Relaxed structures: NiAl(110) on NbN(001) (rock salt structure)

The metal film is strained to fit the substrate, and the learned potential PET-MAD placed it. DFT then relaxed the substrate's upper half and the film's two nearest planes, with the rest of the film rigid.

The substrate's slab alone (24 N and 24 Nb atoms), relaxed in r2SCAN+rVV10:
48
Lattice="3.1134 6.2269 0 -6.2269 6.2269 0 0 0 26.5541" pbc="T T F"
N -1.573 4.677 5.5
N 1.54 4.677 5.5
N -4.687 7.791 5.5
N -1.574 7.791 5.5
N 1.54 7.791 5.5
N -1.573 10.904 5.5
Nb -0.018 3.12 5.794
Nb -3.132 6.233 5.794
Nb -0.018 6.233 5.794
Nb 3.095 6.233 5.794
Nb -3.132 9.346 5.794
Nb -0.018 9.346 5.794
N 0 0 7.847
Nb -1.557 1.557 7.847
N -3.114 3.114 7.847
N 0 3.114 7.847
Nb -4.67 4.67 7.847
Nb -1.557 4.67 7.847
Nb 1.557 4.67 7.847
N -3.114 6.227 7.847
N 0 6.227 7.847
Nb -4.67 7.784 7.847
Nb -1.557 7.784 7.847
N -3.113 9.34 7.847
N -1.626 1.673 10.034
N 1.66 4.486 10.031
N -1.56 4.763 10.033
N -1.386 7.683 10.042
N -4.788 7.788 10.043
N -1.662 10.963 10.046
Nb 0.18 6.151 10.137
Nb 2.949 6.235 10.147
Nb -3.127 6.306 10.149
Nb -3.17 3.209 10.19
Nb -0.049 3.168 10.205
Nb -3.037 9.171 10.164
Nb -1.521 1.599 12.126
Nb -1.584 4.6 12.124
Nb -4.616 4.671 12.124
Nb 1.525 4.675 12.117
Nb -4.667 7.802 12.127
Nb -1.625 7.814 12.12
N -0.021 6.244 12.321
N -3.099 6.226 12.442
N -3.12 9.387 12.428
N -3.108 12.442 12.38
N 0.012 3.12 12.505
N -0.017 9.29 12.484

The substrate's slab alone (24 N and 24 Nb atoms), relaxed in r2SCAN+rVV10:
48
Lattice="3.1134 6.2269 0 -6.2269 6.2269 0 0 0 26.5541" pbc="T T F"
N -1.573 4.677 5.5
N 1.54 4.677 5.5
N -4.687 7.791 5.5
N -1.574 7.791 5.5
N 1.54 7.791 5.5
N -1.573 10.904 5.5
Nb -0.018 3.12 5.794
Nb -3.132 6.233 5.794
Nb -0.018 6.233 5.794
Nb 3.095 6.233 5.794
Nb -3.132 9.346 5.794
Nb -0.018 9.346 5.794
N 0 0 7.847
Nb -1.557 1.557 7.847
N -3.114 3.114 7.847
N 0 3.114 7.847
Nb -4.67 4.67 7.847
Nb -1.557 4.67 7.847
Nb 1.557 4.67 7.847
N -3.114 6.227 7.847
N 0 6.227 7.847
Nb -4.67 7.784 7.847
Nb -1.557 7.784 7.847
N -3.113 9.34 7.847
N -1.525 1.563 10.053
N -4.639 4.677 10.053
N -1.526 4.676 10.053
N 1.587 4.676 10.053
N -4.64 7.789 10.053
N -1.526 7.789 10.053
Nb -3.088 3.115 10.214
Nb 0.026 3.117 10.214
Nb -6.202 6.228 10.214
Nb -3.087 6.23 10.214
Nb 0.026 6.23 10.213
Nb -3.087 9.344 10.213
Nb -1.583 4.653 12.162
Nb 1.531 4.653 12.162
Nb -4.696 7.767 12.162
Nb -1.583 7.767 12.162
Nb 1.53 7.767 12.162
Nb -1.583 10.88 12.162
N -0.02 3.101 12.487
N -3.134 6.215 12.487
N -0.02 6.215 12.487
N 3.093 6.215 12.487
N -3.134 9.328 12.488
N -0.02 9.329 12.488

The strained film alone (20 Al and 20 Ni atoms), relaxed in r2SCAN+rVV10:
40
Lattice="3.1134 6.2269 0 -6.2269 6.2269 0 0 0 26.5541" pbc="T T F"
Al -0.375 3.442 14.592
Al 2.116 4.688 14.592
Al -4.734 5.933 14.592
Al -2.243 7.178 14.592
Al 0.248 8.424 14.592
Ni -0.686 0.951 14.756
Ni -2.554 4.688 14.756
Ni -0.064 5.933 14.756
Ni -4.423 8.424 14.756
Ni -1.932 9.669 14.756
Al 0.559 1.573 16.687
Ni -1.62 2.819 16.708
Al -3.8 4.064 16.687
Ni 0.871 4.064 16.708
Al -1.309 5.31 16.687
Ni -3.488 6.555 16.708
Al 1.182 6.555 16.687
Ni -0.997 7.8 16.708
Al -3.177 9.046 16.687
Ni -2.865 11.537 16.708
Ni -0.686 0.95 18.719
Al -0.374 3.441 18.719
Ni -2.554 4.686 18.719
Al 2.116 4.686 18.719
Al -4.733 5.932 18.719
Ni -0.063 5.932 18.719
Al -2.243 7.177 18.719
Ni -4.422 8.422 18.719
Al 0.248 8.423 18.719
Ni -1.931 9.668 18.719
Al 0.56 1.573 20.739
Ni -1.62 2.818 20.739
Al -3.799 4.064 20.739
Ni 0.871 4.064 20.739
Al -1.308 5.309 20.739
Ni -3.488 6.554 20.739
Al 1.182 6.555 20.739
Ni -0.997 7.8 20.739
Al -3.176 9.045 20.739
Ni -2.865 11.536 20.739
